Relaxed structures from a DFT study of Sc on Si's site at the intrinsic stacking fault on (111) in Si (Fd-3m)

They can include metastable forms, forms that only their symmetry keeps from distorting, and reference structures, such as a clean host or a free molecule. Many lattices were held, and may come from another functional. Learned potentials proposed many of the starting structures, and made any amorphous part.

A periodic cell with the fault and a point defect at one site (1 Sc and 191 Si atoms, charge -1), relaxed in r2SCAN:
192
Lattice="11.54 -6.6626 0 0 13.3252 0 0 0 25.1684" pbc="T T T"
Si 5.761 -3.327 2.321
Si 9.617 -3.332 2.33
Si 0 0 2.335
Si 3.846 0 2.33
Si 7.694 0 2.337
Si 1.923 3.33 2.33
Si 5.779 3.336 2.321
Si 9.617 3.331 2.33
Si 0 6.652 2.321
Si 3.847 6.662 2.337
Si 7.694 6.662 2.33
Si 1.923 9.994 2.33
Si 7.683 -4.436 3.097
Si 1.925 -1.111 3.12
Si 5.768 -1.11 3.119
Si 9.617 -1.113 3.119
Si 0 2.222 3.12
Si 3.858 2.227 3.097
Si 7.696 2.222 3.119
Si 1.923 5.549 3.119
Si 5.773 5.553 3.119
Si 9.616 5.551 3.12
Si 0 8.871 3.097
Si 3.845 8.885 3.119
Si 7.678 -4.433 5.443
Si 3.863 2.23 5.443
Si 0 8.865 5.443
Si 1.922 -1.11 5.474
Si 5.767 -1.109 5.475
Si 9.617 -1.114 5.475
Si 0 2.219 5.474
Si 7.696 2.222 5.475
Si 1.924 5.548 5.475
Si 5.773 5.554 5.475
Si 9.618 5.553 5.474
Si 3.844 8.885 5.475
Si 9.591 -5.537 6.23
Si 1.95 1.125 6.23
Si 0 11.074 6.23
Si 3.844 -2.22 6.265
Si 7.689 -2.222 6.254
Si 5.771 1.114 6.255
Si 9.62 1.107 6.255
Si 0 4.438 6.265
Si 3.851 4.44 6.255
Si 7.697 4.443 6.265
Si 1.921 7.77 6.255
Si 5.769 7.777 6.254
Si 9.603 -5.545 8.57
Si 3.844 -2.219 8.622
Si 7.693 -2.224 8.61
Si 1.936 1.117 8.569
Si 5.768 1.111 8.61
Si 9.618 1.111 8.61
Si 0 4.437 8.622
Si 3.846 4.439 8.61
Si 7.696 4.443 8.622
Si 1.921 7.774 8.61
Si 5.772 7.774 8.61
Si 0 11.088 8.57
Si 0 -0.001 9.212
Si 5.769 -3.331 9.404
Si 9.611 -3.338 9.404
Si 3.844 0.008 9.403
Si 7.693 0 9.394
Si 1.929 3.324 9.404
Si 5.772 3.332 9.404
Si 9.625 3.33 9.404
Si 0 6.66 9.405
Si 3.847 6.662 9.394
Si 7.696 6.67 9.404
Si 1.915 9.992 9.404
Si 5.767 -3.33 11.779
Si 9.58 -3.289 11.78
Sc 0.003 0 11.83
Si 3.903 0.01 11.78
Si 7.694 0 11.763
Si 5.773 3.333 11.779
Si 9.598 3.278 11.78
Si 1.96 3.375 11.78
Si 0 6.659 11.779
Si 3.848 6.663 11.763
Si 7.638 6.672 11.78
Si 1.943 9.94 11.78
Si 3.842 -2.219 12.565
Si 7.671 -2.187 12.558
Si 5.811 1.114 12.558
Si 9.6 1.074 12.558
Si 0 4.435 12.566
Si 7.698 4.444 12.565
Si 3.87 4.475 12.558
Si 1.941 7.735 12.559
Si 5.731 7.777 12.558
Si 9.403 -5.429 12.653
Si 2.141 1.236 12.654
Si 0 10.855 12.653
Si 3.844 -2.219 14.942
Si 7.692 -2.217 14.932
Si 5.775 1.11 14.932
Si 9.615 1.106 14.932
Si 0.001 4.437 14.942
Si 3.849 4.445 14.932
Si 7.698 4.444 14.942
Si 1.926 7.769 14.932
Si 5.766 7.773 14.932
Si 9.581 -5.532 14.973
Si 1.96 1.131 14.974
Si 0.001 11.062 14.973
Si 5.77 -3.331 15.723
Si 9.612 -3.319 15.748
Si 0.001 0 15.692
Si 3.861 -0.002 15.748
Si 7.694 0 15.727
Si 1.929 3.344 15.748
Si 5.772 3.332 15.723
Si 9.609 3.32 15.747
Si 0.001 6.661 15.724
Si 3.848 6.662 15.727
Si 7.681 6.661 15.747
Si 1.933 9.983 15.747
Si 5.772 -3.333 18.08
Si 9.617 -3.321 18.094
Si 0.001 0 18.054
Si 3.857 -0.006 18.094
Si 7.694 0 18.082
Si 1.924 3.342 18.094
Si 5.769 3.33 18.08
Si 9.608 3.325 18.094
Si 0.001 6.664 18.08
Si 3.847 6.662 18.082
Si 7.684 6.657 18.094
Si 1.933 9.988 18.094
Si 7.694 -4.442 18.868
Si 1.921 -1.109 18.859
Si 5.778 -1.115 18.875
Si 9.618 -1.103 18.875
Si 0.001 2.217 18.859
Si 3.847 2.221 18.868
Si 7.687 2.217 18.875
Si 5.764 5.548 18.875
Si 1.924 5.56 18.875
Si 9.62 5.553 18.859
Si 0.001 8.883 18.868
Si 3.854 8.879 18.875
Si 7.694 -4.442 21.223
Si 1.921 -1.11 21.214
Si 5.774 -1.113 21.226
Si 9.617 -1.107 21.226
Si 0 2.218 21.214
Si 3.847 2.221 21.223
Si 7.69 2.218 21.226
Si 5.767 5.55 21.226
Si 1.924 5.556 21.226
Si 9.619 5.553 21.214
Si 0 8.883 21.223
Si 3.851 8.881 21.226
Si 9.618 -5.553 22.005
Si 3.845 -2.22 22.001
Si 7.696 -2.222 22.011
Si 1.923 1.11 22.005
Si 5.769 1.108 22.011
Si 9.617 1.112 22.011
Si 0.001 4.439 22.001
Si 3.845 4.441 22.011
Si 7.696 4.443 22.001
Si 1.925 7.775 22.011
Si 5.772 7.771 22.011
Si 0.001 11.105 22.005
Si 9.618 -5.553 24.36
Si 3.844 -2.219 24.353
Si 7.694 -2.221 24.364
Si 1.923 1.11 24.359
Si 5.77 1.11 24.364
Si 9.617 1.11 24.364
Si 0 4.437 24.353
Si 3.846 4.441 24.364
Si 7.697 4.443 24.353
Si 1.924 7.773 24.364
Si 5.771 7.772 24.364
Si 0 11.105 24.36
Si 5.765 -3.329 25.139
Si 9.619 -3.332 25.145
Si 0.001 0 25.148
Si 3.846 -0.001 25.145
Si 1.923 3.33 25.145
Si 5.776 3.334 25.139
Si 9.617 3.332 25.145
Si 0.001 6.656 25.139
Si 7.695 6.661 25.145
Si 1.924 9.995 25.145
Si 7.694 0 25.15
Si 3.847 6.662 25.15

A periodic cell with the fault and a point defect at one site (1 Sc and 191 Si atoms, charge -1), relaxed in r2SCAN:
192
Lattice="11.54 -6.6626 0 0 13.3252 0 0 0 25.1684" pbc="T T T"
Si 5.755 -3.323 2.312
Si 9.616 -3.332 2.329
Si 0 0 2.339
Si 3.847 0.001 2.329
Si 7.694 0 2.335
Si 1.925 3.33 2.329
Si 5.786 3.34 2.312
Si 9.618 3.331 2.329
Si 0 6.645 2.312
Si 3.847 6.662 2.335
Si 7.694 6.664 2.329
Si 1.922 9.993 2.329
Si 7.674 -4.43 3.084
Si 1.925 -1.111 3.124
Si 5.768 -1.109 3.118
Si 9.617 -1.114 3.118
Si 0.001 2.222 3.124
Si 3.868 2.233 3.083
Si 7.697 2.222 3.118
Si 1.924 5.549 3.118
Si 5.773 5.554 3.118
Si 9.616 5.551 3.124
Si 0.001 8.86 3.083
Si 3.844 8.885 3.118
Si 7.675 -4.431 5.425
Si 3.866 2.232 5.424
Si 0 8.861 5.425
Si 1.923 -1.111 5.479
Si 5.77 -1.109 5.475
Si 9.616 -1.112 5.475
Si 0 2.22 5.479
Si 7.695 2.221 5.475
Si 1.924 5.551 5.475
Si 5.771 5.553 5.475
Si 9.618 5.552 5.479
Si 3.846 8.883 5.475
Si 9.58 -5.531 6.216
Si 1.962 1.132 6.214
Si 0 11.061 6.216
Si 3.847 -2.221 6.263
Si 7.691 -2.223 6.257
Si 5.77 1.114 6.257
Si 9.62 1.109 6.257
Si 0.001 4.441 6.263
Si 3.85 4.44 6.257
Si 7.694 4.442 6.263
Si 1.921 7.772 6.257
Si 5.771 7.776 6.256
Si 9.429 -5.444 8.529
Si 2.118 1.223 8.526
Si -0.001 10.884 8.528
Si 3.841 -2.218 8.619
Si 7.672 -2.194 8.616
Si 5.804 1.115 8.616
Si 9.605 1.079 8.616
Si -0.001 4.435 8.619
Si 7.698 4.444 8.619
Si 3.868 4.468 8.616
Si 1.936 7.741 8.616
Si 5.738 7.779 8.616
Si 5.766 -3.329 9.399
Si 9.581 -3.296 9.396
Sc 0.006 0 9.405
Si 3.897 0.012 9.396
Si 7.694 0 9.399
Si 5.774 3.333 9.399
Si 9.602 3.283 9.396
Si 1.959 3.369 9.396
Si 0.001 6.658 9.399
Si 3.848 6.663 9.399
Si 7.645 6.674 9.396
Si 1.937 9.945 9.396
Si 5.77 -3.331 11.774
Si 9.613 -3.339 11.773
Si 3.842 0.007 11.774
Si 7.693 0 11.771
Si 1.927 3.324 11.774
Si 5.771 3.332 11.774
Si 9.625 3.332 11.774
Si 0 6.662 11.774
Si 3.847 6.662 11.771
Si 7.698 6.67 11.774
Si 1.916 9.994 11.773
Si -0.001 0 11.994
Si 9.599 -5.542 12.619
Si 3.844 -2.219 12.561
Si 7.695 -2.221 12.566
Si 1.94 1.12 12.619
Si 5.769 1.109 12.566
Si 9.615 1.112 12.566
Si 0 4.438 12.561
Si 3.845 4.442 12.566
Si 7.696 4.443 12.561
Si 1.924 7.774 12.566
Si 5.77 7.771 12.566
Si 0 11.084 12.619
Si 3.843 -2.219 14.938
Si 7.691 -2.219 14.94
Si 5.773 1.111 14.94
Si 9.617 1.108 14.94
Si 0 4.437 14.938
Si 3.849 4.443 14.94
Si 7.698 4.444 14.938
Si 1.924 7.77 14.94
Si 5.768 7.774 14.94
Si 9.593 -5.539 14.978
Si 1.947 1.124 14.978
Si 0 11.077 14.978
Si 5.767 -3.33 15.727
Si 9.614 -3.32 15.746
Si 0 0 15.72
Si 3.858 -0.003 15.746
Si 7.694 0 15.729
Si 1.927 3.342 15.746
Si 5.773 3.333 15.727
Si 9.609 3.323 15.746
Si 0 6.659 15.727
Si 3.847 6.663 15.729
Si 7.682 6.66 15.746
Si 1.932 9.985 15.746
Si 5.771 -3.332 18.082
Si 9.618 -3.324 18.094
Si 0 0 18.072
Si 3.853 -0.005 18.094
Si 7.693 0 18.083
Si 1.922 3.339 18.094
Si 5.77 3.331 18.082
Si 9.609 3.328 18.094
Si 0 6.663 18.082
Si 3.847 6.662 18.083
Si 7.687 6.658 18.094
Si 1.931 9.991 18.094
Si 7.694 -4.442 18.868
Si 1.922 -1.109 18.866
Si 5.775 -1.113 18.874
Si 9.617 -1.105 18.874
Si 0 2.218 18.866
Si 3.847 2.221 18.868
Si 7.689 2.218 18.874
Si 5.765 5.549 18.874
Si 1.924 5.558 18.874
Si 9.619 5.553 18.866
Si 0 8.883 18.868
Si 3.852 8.88 18.874
Si 7.693 -4.442 21.223
Si 1.921 -1.109 21.218
Si 5.773 -1.112 21.225
Si 9.617 -1.107 21.225
Si 0 2.218 21.218
Si 3.847 2.221 21.223
Si 7.691 2.219 21.225
Si 1.924 5.555 21.225
Si 5.767 5.55 21.225
Si 9.619 5.553 21.218
Si 0 8.883 21.223
Si 3.85 8.881 21.225
Si 9.617 -5.553 22.008
Si 3.845 -2.22 21.999
Si 7.696 -2.221 22.01
Si 1.923 1.11 22.008
Si 5.769 1.109 22.01
Si 9.616 1.112 22.01
Si 0 4.439 21.999
Si 3.845 4.441 22.01
Si 7.696 4.443 21.999
Si 1.924 7.775 22.01
Si 5.772 7.771 22.01
Si 0 11.105 22.008
Si 3.842 -2.218 24.349
Si 0 4.436 24.349
Si 7.699 4.445 24.349
Si 9.618 -5.553 24.362
Si 7.694 -2.221 24.362
Si 1.923 1.11 24.362
Si 5.77 1.11 24.362
Si 9.617 1.11 24.362
Si 3.847 4.442 24.362
Si 1.924 7.773 24.362
Si 5.77 7.773 24.362
Si 0 11.105 24.362
Si 5.762 -3.326 25.132
Si 9.619 -3.331 25.145
Si 3.847 -0.002 25.145
Si 7.694 0 25.149
Si 1.922 3.331 25.145
Si 5.779 3.336 25.132
Si 9.616 3.332 25.145
Si 0.001 6.652 25.132
Si 3.847 6.662 25.148
Si 7.694 6.661 25.145
Si 1.925 9.995 25.145
Si 0.001 0 25.151

A periodic cell with the fault and a point defect at one site (1 Sc and 191 Si atoms, charge -1), relaxed in r2SCAN:
192
Lattice="11.54 -6.6626 0 0 13.3252 0 0 0 25.1684" pbc="T T T"
Si 5.768 -3.331 2.333
Si 9.603 -3.323 2.304
Si 0.001 0 2.335
Si 3.846 0 2.335
Si 7.692 0.001 2.333
Si 1.924 3.33 2.336
Si 5.784 3.339 2.304
Si 9.619 3.332 2.334
Si 0 6.66 2.333
Si 3.847 6.66 2.334
Si 7.695 6.664 2.334
Si 1.923 9.977 2.304
Si 7.693 -4.439 3.114
Si 11.515 -4.428 3.094
Si 5.77 -1.11 3.122
Si 9.614 -1.112 3.114
Si 3.872 2.235 3.094
Si 7.694 2.224 3.114
Si 1.924 5.551 3.122
Si 5.773 5.551 3.114
Si 9.618 5.552 3.122
Si 0.003 8.882 3.114
Si 3.844 8.882 3.114
Si 1.924 12.186 3.094
Si 11.529 -4.435 5.435
Si 3.857 2.227 5.436
Si 1.924 12.202 5.435
Si 7.697 -4.444 5.471
Si 5.772 -1.112 5.48
Si 9.62 -1.113 5.471
Si 7.689 2.219 5.471
Si 5.767 5.549 5.471
Si 1.924 5.554 5.48
Si 9.615 5.551 5.479
Si 0 8.888 5.471
Si 3.846 8.888 5.471
Si 1.923 1.11 6.086
Si 9.617 1.111 6.249
Si 5.77 7.773 6.249
Si 9.62 -5.552 6.26
Si 3.845 -2.218 6.26
Si 7.698 -2.223 6.261
Si 5.767 1.111 6.26
Si 0.002 4.439 6.26
Si 3.845 4.438 6.26
Si 7.69 4.439 6.261
Si 1.924 7.778 6.261
Si 0.002 11.107 6.26
Si 7.697 -2.223 8.617
Si 11.517 -2.167 8.618
Si 5.828 1.104 8.619
Si 9.617 1.111 8.603
Si 7.69 4.44 8.618
Si 11.505 4.396 8.618
Si 3.869 4.495 8.619
Si 1.924 7.778 8.618
Si 5.771 7.773 8.603
Si 9.56 7.766 8.619
Si 3.882 11.058 8.618
Sc 1.926 1.112 8.708
Si 9.621 -3.333 9.405
Si 7.733 -0.003 9.392
Si 11.523 0.037 9.392
Si 5.767 3.329 9.405
Si 9.594 3.299 9.392
Si 3.864 6.699 9.392
Si 7.655 6.659 9.392
Si 1.924 9.999 9.405
Si 5.793 9.961 9.392
Si 4.072 -0.13 9.487
Si 1.923 3.591 9.487
Si 11.318 6.535 9.486
Si 9.62 -3.332 11.779
Si 3.881 -0.019 11.806
Si 7.698 0.001 11.767
Si 11.538 0.004 11.767
Si 5.767 3.33 11.779
Si 9.616 3.328 11.767
Si 1.924 3.371 11.806
Si 11.507 6.644 11.805
Si 3.85 6.666 11.767
Si 7.69 6.664 11.767
Si 1.924 9.998 11.779
Si 5.772 9.991 11.767
Si 1.923 1.111 12.533
Si 7.694 -2.22 12.562
Si 11.532 -2.21 12.586
Si 5.783 1.113 12.586
Si 9.617 1.111 12.565
Si 7.694 4.442 12.562
Si 11.536 4.43 12.586
Si 3.855 4.452 12.586
Si 1.924 7.773 12.562
Si 5.77 7.773 12.564
Si 9.604 7.776 12.586
Si 3.851 11.093 12.586
Si 7.691 -2.219 14.937
Si 1.924 1.111 14.914
Si 9.617 1.111 14.937
Si 7.696 4.443 14.937
Si 1.924 7.771 14.937
Si 5.77 7.774 14.937
Si 9.609 -5.547 14.952
Si 11.532 -2.215 14.952
Si 5.779 1.116 14.952
Si 3.855 4.447 14.952
Si 0 11.095 14.952
Si 3.847 11.095 14.952
Si 5.773 -3.334 15.733
Si 9.611 -3.327 15.738
Si 0.003 0.002 15.72
Si 3.845 0.002 15.72
Si 7.698 0 15.733
Si 1.924 3.33 15.72
Si 5.776 3.335 15.738
Si 9.614 3.329 15.733
Si -0.001 6.667 15.733
Si 3.849 6.667 15.733
Si 7.689 6.662 15.733
Si 1.924 9.988 15.738
Si 5.772 -3.333 18.084
Si 9.615 -3.33 18.088
Si 0.002 0.002 18.074
Si 3.844 0.002 18.073
Si 7.696 -0.001 18.084
Si 1.923 3.329 18.073
Si 5.772 3.333 18.088
Si 9.614 3.33 18.084
Si 0 6.666 18.084
Si 3.847 6.666 18.084
Si 7.691 6.662 18.084
Si 1.923 9.992 18.088
Si 1.923 -1.109 18.864
Si 5.768 -1.109 18.859
Si 9.618 -1.109 18.871
Si 0.001 2.221 18.864
Si 3.846 2.221 18.864
Si 7.694 2.22 18.871
Si 11.538 2.222 18.871
Si 1.923 5.55 18.859
Si 5.769 5.554 18.871
Si 9.619 5.554 18.859
Si 3.848 8.884 18.871
Si 7.693 8.882 18.871
Si 7.692 -4.442 21.223
Si 1.923 -1.109 21.219
Si 5.767 -1.109 21.212
Si 9.617 -1.109 21.223
Si 0.001 2.22 21.219
Si 3.846 2.22 21.219
Si 7.694 2.22 21.223
Si 1.923 5.548 21.212
Si 5.77 5.553 21.223
Si 9.62 5.554 21.212
Si -0.001 8.883 21.223
Si 3.848 8.883 21.223
Si 9.618 -5.553 22.004
Si 3.847 -2.22 22.004
Si 7.688 -2.218 21.999
Si 1.923 1.111 22.008
Si 5.769 1.11 22.004
Si 9.617 1.111 22.011
Si 0.001 4.442 22.004
Si 3.845 4.441 22.004
Si 7.699 4.445 21.999
Si 1.923 7.767 21.999
Si 5.77 7.773 22.011
Si 0 11.106 22.004
Si 7.685 -2.216 24.35
Si 7.702 4.446 24.35
Si 1.924 7.763 24.35
Si 9.617 -5.553 24.358
Si 3.847 -2.221 24.357
Si 1.924 1.11 24.364
Si 5.77 1.11 24.357
Si 9.617 1.11 24.364
Si 0 4.441 24.358
Si 3.846 4.441 24.358
Si 5.77 7.773 24.364
Si 0 11.105 24.358
Si 5.769 -3.33 25.146
Si 9.607 -3.326 25.126
Si 0 0 25.149
Si 3.848 -0.001 25.149
Si 7.692 0.001 25.146
Si 1.923 3.332 25.149
Si 5.78 3.337 25.126
Si 9.619 3.332 25.146
Si 0.001 6.661 25.146
Si 3.847 6.66 25.146
Si 7.695 6.663 25.146
Si 1.924 9.983 25.126

A periodic cell with the fault and a point defect at one site (1 Sc and 191 Si atoms, charge -1), relaxed in r2SCAN:
192
Lattice="11.54 -6.6626 0 0 13.3252 0 0 0 25.1684" pbc="T T T"
Si 5.769 -3.331 2.336
Si 9.598 -3.321 2.285
Si 0.001 0 2.339
Si 3.846 0.001 2.339
Si 7.693 0.002 2.335
Si 11.538 -0.001 2.335
Si 1.923 3.33 2.339
Si 5.789 3.343 2.284
Si 9.618 3.331 2.336
Si 3.847 6.662 2.336
Si 7.694 6.664 2.336
Si 1.923 9.972 2.285
Si 7.694 -4.438 3.119
Si 11.503 -4.42 3.077
Si 5.77 -1.109 3.122
Si 9.614 -1.113 3.118
Si 3.885 2.243 3.075
Si 7.692 2.225 3.118
Si 1.923 5.552 3.122
Si 5.772 5.55 3.119
Si 9.617 5.553 3.122
Si 0.003 8.882 3.118
Si 3.844 8.883 3.119
Si 1.924 12.171 3.076
Si 11.342 -4.328 5.389
Si 4.053 2.341 5.385
Si 1.924 11.981 5.387
Si 5.766 -1.107 5.479
Si 9.596 -1.083 5.48
Si 7.728 2.226 5.48
Si 11.529 2.19 5.48
Si 1.923 5.547 5.478
Si 5.791 5.58 5.481
Si 9.621 5.555 5.479
Si 3.86 8.852 5.481
Si 7.662 8.889 5.481
Sc 1.93 1.11 6.213
Si 7.69 -2.218 6.257
Si 11.506 -2.182 6.252
Si 5.822 1.121 6.253
Si 9.618 1.111 6.256
Si 7.697 4.444 6.257
Si 11.523 4.393 6.253
Si 3.881 4.482 6.253
Si 1.924 7.769 6.257
Si 5.772 7.774 6.256
Si 9.567 7.783 6.253
Si 3.864 11.055 6.253
Si 9.623 -5.551 8.613
Si 3.843 -2.216 8.613
Si 7.692 -2.219 8.614
Si 5.765 1.112 8.613
Si 9.617 1.111 8.611
Si 0.002 4.437 8.613
Si 3.845 4.437 8.613
Si 7.696 4.444 8.614
Si 1.923 7.771 8.614
Si 5.77 7.774 8.612
Si 0.004 11.109 8.613
Si 1.923 1.111 8.806
Si 5.766 -3.329 9.401
Si 9.617 -3.331 9.403
Si 3.859 -0.006 9.448
Si 7.691 0.005 9.4
Si 11.538 -0.004 9.4
Si 1.924 3.346 9.448
Si 5.771 3.333 9.403
Si 9.622 3.333 9.401
Si 3.849 6.659 9.401
Si 7.697 6.667 9.401
Si 11.529 6.656 9.448
Si 1.924 9.994 9.403
Si 5.773 -3.331 11.775
Si 9.621 -3.332 11.778
Si 3.869 -0.012 11.807
Si 7.696 0 11.775
Si 5.767 3.33 11.777
Si 9.615 3.331 11.775
Si 1.925 3.357 11.807
Si 0.001 6.665 11.775
Si 3.847 6.666 11.775
Si 7.692 6.662 11.775
Si 11.519 6.651 11.807
Si 1.924 9.999 11.778
Si 7.697 -2.222 12.568
Si 11.534 -2.212 12.584
Si 1.924 1.111 12.557
Si 5.781 1.112 12.584
Si 9.617 1.111 12.566
Si 7.691 4.441 12.568
Si 11.536 4.433 12.585
Si 3.854 4.451 12.584
Si 1.924 7.777 12.568
Si 5.77 7.774 12.567
Si 9.606 7.775 12.585
Si 3.851 11.095 12.585
Si 7.694 -2.221 14.94
Si 1.923 1.111 14.928
Si 9.617 1.111 14.938
Si 7.693 4.442 14.941
Si 1.924 7.774 14.941
Si 5.77 7.774 14.938
Si 9.611 -5.548 14.951
Si 11.535 -2.217 14.951
Si 5.775 1.114 14.951
Si 3.852 4.445 14.951
Si 0 11.099 14.951
Si 3.847 11.099 14.951
Si 5.773 -3.333 15.733
Si 9.615 -3.329 15.74
Si 0.002 0.002 15.726
Si 3.845 0.002 15.726
Si 7.697 0 15.732
Si 1.924 3.33 15.725
Si 5.773 3.333 15.739
Si 9.614 3.33 15.733
Si 0 6.667 15.732
Si 3.848 6.667 15.733
Si 7.69 6.662 15.733
Si 1.924 9.992 15.74
Si 5.771 -3.333 18.084
Si 9.615 -3.33 18.09
Si 0.001 0.002 18.077
Si 3.844 0.001 18.077
Si 7.695 -0.001 18.083
Si 1.923 3.33 18.077
Si 5.771 3.332 18.09
Si 9.614 3.33 18.083
Si -0.001 6.666 18.084
Si 3.847 6.665 18.083
Si 7.691 6.662 18.084
Si 1.923 9.993 18.09
Si 1.923 -1.108 18.868
Si 5.767 -1.109 18.858
Si 9.618 -1.109 18.87
Si 0.001 2.221 18.868
Si 3.845 2.22 18.867
Si 7.693 2.219 18.87
Si 11.538 2.222 18.871
Si 1.923 5.55 18.858
Si 5.768 5.554 18.871
Si 9.619 5.554 18.859
Si 3.848 8.884 18.871
Si 7.693 8.882 18.871
Si 1.923 -1.11 21.222
Si 5.764 -1.108 21.208
Si 9.616 -1.109 21.223
Si 0 2.22 21.222
Si 3.845 2.221 21.222
Si 7.694 2.22 21.223
Si 11.538 2.22 21.223
Si 1.923 5.547 21.208
Si 5.769 5.554 21.223
Si 9.621 5.555 21.209
Si 3.847 8.883 21.223
Si 7.692 8.883 21.223
Si 3.847 -2.219 22.005
Si 7.684 -2.215 21.992
Si 1.923 1.111 22.012
Si 5.769 1.109 22.004
Si 9.616 1.111 22.011
Si 0.001 4.442 22.004
Si 3.845 4.442 22.004
Si 7.702 4.447 21.992
Si 11.538 4.443 22.005
Si 1.923 7.763 21.992
Si 5.77 7.773 22.011
Si 9.617 7.772 22.005
Si 7.677 -2.212 24.34
Si 7.709 4.451 24.34
Si 1.923 7.754 24.34
Si 9.617 -5.551 24.358
Si 11.538 -2.222 24.357
Si 1.923 1.11 24.368
Si 5.769 1.113 24.357
Si 9.616 1.11 24.365
Si 3.847 4.441 24.357
Si 5.77 7.773 24.365
Si 0.001 11.103 24.358
Si 3.845 11.104 24.358
Si 5.767 -3.329 25.147
Si 9.595 -3.319 25.112
Si 7.69 0.002 25.146
Si 5.791 3.344 25.11
Si 9.619 3.333 25.147
Si -0.001 6.659 25.146
Si 3.847 6.66 25.147
Si 7.696 6.665 25.147
Si 1.923 9.969 25.112
Si 3.848 -0.001 25.152
Si 1.923 3.333 25.151
Si 11.538 6.661 25.152
